Relaxed surfaces of Gd2Na2Cs4H3F9 (Pm-3m)

Miller indices refer to the conventional cell with roughly a = 9.2 Å. A slab's termination, or an adsorbate's site, needn't be the most stable one. Unless it was free, the lattice is the bulk crystal's, which may come from another functional.

A (100) slab (16 Cs, 36 F, 8 Gd, 12 H and 8 Na atoms, net moment 56 μB), relaxed in r2SCAN with the first 48 atoms held:
80
Lattice="9.1329 0 0 0 9.1329 0 0 0 34.6458" pbc="T T F"
H 0 0 12.704
F 4.566 4.566 12.726
F 4.566 0 12.847
Cs 2.31 2.31 12.81
Cs 6.823 2.31 12.81
F 0 4.566 12.847
Cs 2.31 6.823 12.81
Cs 6.823 6.823 12.81
Na 0 0 15.066
F 2.347 0 15.066
Gd 4.566 0 15.066
F 6.786 0 15.066
F 4.566 2.226 15.066
F 0 2.347 15.066
Gd 0 4.566 15.066
F 2.226 4.566 15.066
Na 4.566 4.566 15.066
F 6.907 4.566 15.066
F 0 6.786 15.066
F 4.566 6.907 15.066
F 4.566 0 17.286
Cs 2.31 2.31 17.323
Cs 6.823 2.31 17.323
F 0 4.566 17.286
Cs 2.31 6.823 17.323
Cs 6.823 6.823 17.323
H 0 0 17.429
F 4.566 4.566 17.407
Gd 0 0 19.633
H 2.204 0 19.633
Na 4.566 0 19.633
H 6.929 0 19.633
H 0 2.204 19.633
F 4.566 2.347 19.633
Na 0 4.566 19.633
F 2.347 4.566 19.633
Gd 4.566 4.566 19.633
F 6.786 4.566 19.633
F 4.566 6.786 19.633
H 0 6.929 19.633
H 0 0 21.837
Cs 2.31 2.31 21.942
Cs 6.823 2.31 21.942
F 4.566 4.566 21.859
Cs 2.31 6.823 21.942
Cs 6.823 6.823 21.942
F 4.566 0 21.98
F 0 4.566 21.98
H 0 0 8.195
Cs 6.755 2.378 8.323
F 4.566 4.566 8.293
Cs 2.378 6.755 8.323
Gd 0 0 10.381
H 6.905 0.104 10.438
H 9.029 2.228 10.438
H 0.104 6.905 10.438
H 2.228 9.029 10.438
F 4.663 2.329 10.523
F 6.804 4.469 10.523
Gd 4.566 4.566 10.47
F 2.329 4.663 10.523
F 4.469 6.804 10.523
Na 4.566 0 10.672
Na 0 4.566 10.672
Na 0 0 23.971
Na 4.566 4.566 24.033
Gd 4.566 0 24.244
F 2.324 0.099 24.193
F 4.469 2.245 24.206
F 0.099 2.324 24.193
F 2.245 4.469 24.206
Gd 0 4.566 24.244
F 6.888 4.664 24.206
F 9.033 6.809 24.193
F 4.664 6.888 24.206
F 6.809 9.033 24.193
Cs 2.273 2.273 26.284
Cs 6.86 6.86 26.284
F 4.566 0 26.411
F 0 4.566 26.411

A (100) slab (16 Cs, 36 F, 8 Gd, 12 H and 8 Na atoms, net moment 56 μB), relaxed in r2SCAN with the first 40 atoms held:
80
Lattice="9.1329 0 0 0 9.1329 0 0 0 32.4419" pbc="T T F"
Na 0 0 12.756
F 2.347 0 12.756
Gd 4.566 0 12.756
F 6.786 0 12.756
F 4.566 2.226 12.756
F 0 2.347 12.756
Gd 0 4.566 12.756
F 2.226 4.566 12.756
Na 4.566 4.566 12.756
F 6.907 4.566 12.756
F 0 6.786 12.756
F 4.566 6.907 12.756
F 4.566 0 14.976
Cs 2.31 2.31 15.013
Cs 6.823 2.31 15.013
F 0 4.566 14.976
Cs 2.31 6.823 15.013
Cs 6.823 6.823 15.013
H 0 0 15.119
F 4.566 4.566 15.097
Gd 0 0 17.323
H 2.204 0 17.323
Na 4.566 0 17.323
H 6.929 0 17.323
H 0 2.204 17.323
F 4.566 2.347 17.323
Na 0 4.566 17.323
F 2.347 4.566 17.323
Gd 4.566 4.566 17.323
F 6.786 4.566 17.323
F 4.566 6.786 17.323
H 0 6.929 17.323
H 0 0 19.527
F 4.566 4.566 19.549
Cs 2.31 2.31 19.633
Cs 6.823 2.31 19.633
Cs 2.31 6.823 19.633
Cs 6.823 6.823 19.633
F 4.566 0 19.67
F 0 4.566 19.67
Gd 0 0 8.125
H 2.188 0 8.166
H 6.945 0 8.166
H 0 2.188 8.166
H 0 6.945 8.166
Na 4.566 0 8.287
F 4.566 2.376 8.3
Na 0 4.566 8.287
F 2.376 4.566 8.3
Gd 4.566 4.566 8.29
F 6.757 4.566 8.3
F 4.566 6.757 8.3
H 0 0 10.224
F 4.566 4.566 10.43
F 4.566 0 10.543
Cs 2.293 2.293 10.453
Cs 6.84 2.293 10.453
F 0 4.566 10.543
Cs 2.293 6.84 10.453
Cs 6.84 6.84 10.453
F 2.352 0 21.922
Gd 4.566 0 21.887
F 6.781 0 21.922
F 4.566 2.223 21.901
F 0 2.352 21.922
Gd 0 4.566 21.887
F 2.223 4.566 21.901
Na 4.566 4.566 21.947
F 6.91 4.566 21.901
F 0 6.781 21.922
F 4.566 6.91 21.901
Na 0 0 22.051
F 4.566 0 24.1
Cs 2.363 2.363 24.126
Cs 6.77 2.363 24.126
F 0 4.566 24.1
Cs 2.363 6.77 24.126
Cs 6.77 6.77 24.126
F 4.566 4.566 24.207
H 0 0 24.431

A (110) slab (16 Cs, 36 F, 8 Gd, 12 H and 8 Na atoms, net moment 56 μB), relaxed in r2SCAN with the first 32 atoms held:
80
Lattice="9.1329 0 0 0 12.9159 0 0 0 29.2102" pbc="T T F"
Gd 0 0 12.993
H 2.204 0 12.993
Na 4.566 0 12.993
H 6.929 0 12.993
Cs 2.31 3.266 12.993
Cs 6.823 3.266 12.993
Gd 0 6.458 12.993
F 2.226 6.458 12.993
Na 4.566 6.458 12.993
F 6.907 6.458 12.993
Cs 2.31 9.649 12.993
Cs 6.823 9.649 12.993
H 0 1.558 14.551
F 4.566 4.803 14.648
F 0 4.889 14.562
F 0 8.027 14.562
F 4.566 8.113 14.648
H 0 11.357 14.551
F 4.566 1.66 14.653
F 4.566 11.256 14.653
Na 0 3.229 16.222
F 2.347 3.229 16.222
Gd 4.566 3.229 16.222
F 6.786 3.229 16.222
Cs 2.31 6.458 16.184
Cs 6.823 6.458 16.184
Na 0 9.687 16.222
F 2.347 9.687 16.222
Gd 4.566 9.687 16.222
F 6.786 9.687 16.222
Cs 2.31 0 16.259
Cs 6.823 0 16.259
F 4.566 1.548 8.395
F 4.566 4.954 8.438
F 4.566 7.962 8.438
F 4.566 11.368 8.395
Cs 2.491 0 9.674
Cs 6.642 0 9.674
Gd 4.566 3.237 9.714
Gd 4.566 9.678 9.714
Cs 2.456 6.458 9.751
Cs 6.677 6.458 9.751
F 2.289 3.238 9.852
F 6.843 3.238 9.852
F 2.289 9.678 9.852
F 6.843 9.678 9.852
Na 0 3.193 10.084
Na 0 9.723 10.084
H 0 1.473 11.353
F 4.566 1.697 11.385
F 4.566 4.77 11.399
F 0 4.938 11.373
F 0 7.978 11.373
F 4.566 8.145 11.399
F 4.566 11.218 11.385
H 0 11.443 11.353
F 0 1.531 17.813
F 4.566 1.709 17.849
F 4.566 4.759 17.832
F 4.566 8.157 17.832
F 4.566 11.207 17.849
F 0 11.385 17.813
H 0 5.004 17.906
H 0 7.912 17.906
Na 4.566 0 19.184
Na 4.566 6.458 19.199
F 2.283 0 19.373
F 6.85 0 19.373
Gd 0 0 19.498
Cs 2.131 3.183 19.467
Cs 7.001 3.183 19.467
H 2.291 6.458 19.527
H 6.842 6.458 19.527
Cs 2.131 9.733 19.467
Cs 7.001 9.733 19.467
Gd 0 6.458 19.649
F 0 1.707 20.783
H 0 4.679 20.778
H 0 8.237 20.778
F 0 11.209 20.783

A (111) slab (16 Cs, 36 F, 8 Gd, 12 H and 8 Na atoms, net moment 56 μB), relaxed in r2SCAN with the first 36 atoms held:
80
Lattice="12.9159 0 0 6.4579 11.1855 0 0 0 26.9258" pbc="T T F"
Cs 0 0 12.099
H 4.9 2.829 12.099
H 8.016 2.829 12.099
F 11.347 2.822 12.108
F 14.485 2.822 12.108
H 6.458 5.528 12.099
F 12.916 5.546 12.112
F 8.118 8.415 12.108
F 11.261 8.412 12.112
F 14.571 8.412 12.112
F 17.714 8.415 12.108
F 9.687 11.133 12.108
F 16.145 11.133 12.108
Cs 9.724 5.614 12.16
Cs 16.107 5.614 12.16
Cs 12.916 11.142 12.16
Na 3.229 1.864 13.463
Na 9.687 1.864 13.463
Na 6.458 7.457 13.463
Na 12.916 7.457 13.463
H 1.558 0.9 14.827
F 4.889 0.906 14.818
F 8.027 0.906 14.818
H 11.357 0.9 14.827
Cs 6.458 3.728 14.827
F 3.229 3.781 14.818
F 9.687 3.781 14.818
Cs 12.916 3.772 14.766
F 4.798 6.499 14.818
F 8.118 6.499 14.818
F 11.261 6.501 14.814
F 14.571 6.501 14.814
Cs 9.724 9.3 14.766
Cs 16.107 9.3 14.766
H 6.458 9.386 14.827
F 12.916 9.368 14.814
Na 6.458 11.177 8.598
Na 6.458 0.062 8.652
F 12.916 1.888 9.523
H 6.458 1.956 9.453
Cs 12.916 7.255 9.545
F 8.116 10.259 9.512
F 11.266 10.272 9.534
F 14.565 10.272 9.534
F 17.716 10.259 9.512
Cs 3.177 2.078 9.638
Cs 9.739 2.078 9.638
H 4.877 4.61 9.646
H 8.039 4.61 9.646
F 11.338 4.615 9.631
F 14.494 4.615 9.631
Cs 6.458 7.307 9.554
F 9.702 7.525 9.613
F 16.13 7.525 9.613
Gd 6.458 3.749 10.805
Gd 12.916 3.746 10.817
Gd 9.691 9.306 10.798
Gd 16.141 9.306 10.798
Gd 6.458 0.011 16.125
Gd 3.224 5.586 16.106
Gd 9.692 5.586 16.106
Gd 12.916 0.028 16.155
F 6.458 1.792 17.324
H 12.916 1.804 17.325
F 4.802 4.707 17.306
F 8.114 4.707 17.306
F 11.267 4.726 17.301
F 14.565 4.726 17.301
Cs 6.458 7.138 17.331
Cs 12.916 7.224 17.295
Cs 3.318 2.116 17.431
Cs 9.598 2.116 17.431
F 9.687 7.446 17.381
F 16.145 7.446 17.381
F 11.342 10.235 17.395
F 14.49 10.235 17.395
H 7.976 10.272 17.479
H 17.856 10.272 17.479
Na 9.631 9.363 18.272
Na 16.2 9.363 18.272

A (210) slab (24 Cs, 54 F, 12 Gd, 18 H and 12 Na atoms, net moment 84 μB), relaxed in r2SCAN with the first 48 atoms held:
120
Lattice="9.1329 0 0 0 20.4218 0 0 0 30.5609" pbc="T T F"
Cs 2.31 0.985 13.226
Cs 6.823 0.985 13.226
F 4.566 6.184 13.21
F 0 16.395 13.21
H 0 6.056 13.274
Cs 2.31 11.22 13.274
Cs 6.823 11.22 13.274
F 4.566 16.286 13.264
F 4.566 9.164 14.208
F 0 19.372 14.202
Gd 0 4.084 14.259
H 2.204 4.084 14.259
Na 4.566 4.084 14.259
H 6.929 4.084 14.259
F 0 9.218 14.317
Na 0 14.295 14.259
F 2.347 14.295 14.259
Gd 4.566 14.295 14.259
F 6.786 14.295 14.259
F 4.566 19.426 14.311
H 0 2.113 15.245
Cs 2.31 17.37 15.245
Cs 6.823 17.37 15.245
F 4.566 1.985 15.309
Cs 2.31 7.183 15.292
Cs 6.823 7.183 15.292
F 0 12.196 15.309
F 4.566 12.304 15.255
H 0 5.07 16.231
F 4.566 15.288 16.244
Na 0 0 16.302
F 2.347 0 16.302
Gd 4.566 0 16.302
F 6.786 0 16.302
Gd 0 10.211 16.302
F 2.226 10.211 16.302
Na 4.566 10.211 16.302
F 6.907 10.211 16.302
F 4.566 5.134 16.359
H 0 15.352 16.372
F 4.566 8.117 17.348
F 0 8.226 17.294
Cs 2.31 13.239 17.311
Cs 6.823 13.239 17.311
F 4.566 18.437 17.294
Cs 2.31 3.051 17.358
Cs 6.823 3.051 17.358
H 0 18.309 17.358
F 4.566 0.56 8.381
F 4.566 3.971 9.336
Cs 2.486 19.171 9.308
Cs 6.647 19.171 9.308
H 0 14.29 9.618
H 2.22 12.316 9.874
H 6.913 12.316 9.874
Gd 4.566 1.954 10.066
Gd 0 12.247 10.139
F 2.297 1.895 10.189
F 6.835 1.895 10.189
F 4.566 17.357 10.185
F 0 17.521 10.215
Na 4.566 12.092 10.328
F 4.566 7.046 10.354
Na 0 1.935 10.463
Cs 2.513 5.126 11.114
Cs 6.62 5.126 11.114
Cs 2.357 15.451 11.117
Cs 6.776 15.451 11.117
F 0 20.33 11.188
F 4.566 0.031 11.266
H 0 10.394 11.3
F 4.566 10.289 11.469
H 0 13.099 12.049
F 4.566 2.937 12.117
H 0 3.219 12.206
Gd 4.566 8.202 12.169
F 4.566 13.401 12.197
Gd 0 18.367 12.239
F 2.224 18.384 12.228
Na 4.566 18.357 12.241
F 6.909 18.384 12.228
F 2.331 8.108 12.325
F 6.802 8.108 12.325
Na 0 8.29 12.342
Na 4.566 16.242 18.221
F 4.566 0.933 18.342
Gd 4.566 6.144 18.322
Na 0 6.173 18.338
H 2.221 16.449 18.285
H 6.912 16.449 18.285
F 0 1.178 18.439
F 2.347 6.127 18.362
F 6.786 6.127 18.362
F 0 11.1 18.352
F 4.566 11.28 18.37
Gd 0 16.299 18.443
H 0 14.246 19.114
F 0 4.072 19.318
F 4.566 14.196 19.29
F 4.566 4.193 19.41
Cs 2.104 19.476 19.389
Cs 7.029 19.476 19.389
Cs 2.306 9.142 19.452
Cs 6.827 9.142 19.452
Na 4.566 2.168 20.141
Na 0 12.435 20.133
H 0 17.55 20.165
F 4.566 7.03 20.332
F 2.346 12.188 20.34
Gd 4.566 12.238 20.282
F 6.787 12.188 20.34
F 2.277 2.191 20.39
F 6.856 2.191 20.39
Gd 0 2.147 20.501
H 0 7.256 20.521
F 0 0.123 21.197
F 4.566 10.316 21.212
Cs 2.147 5.288 21.292
Cs 6.986 5.288 21.292
F 0 3.525 22.196
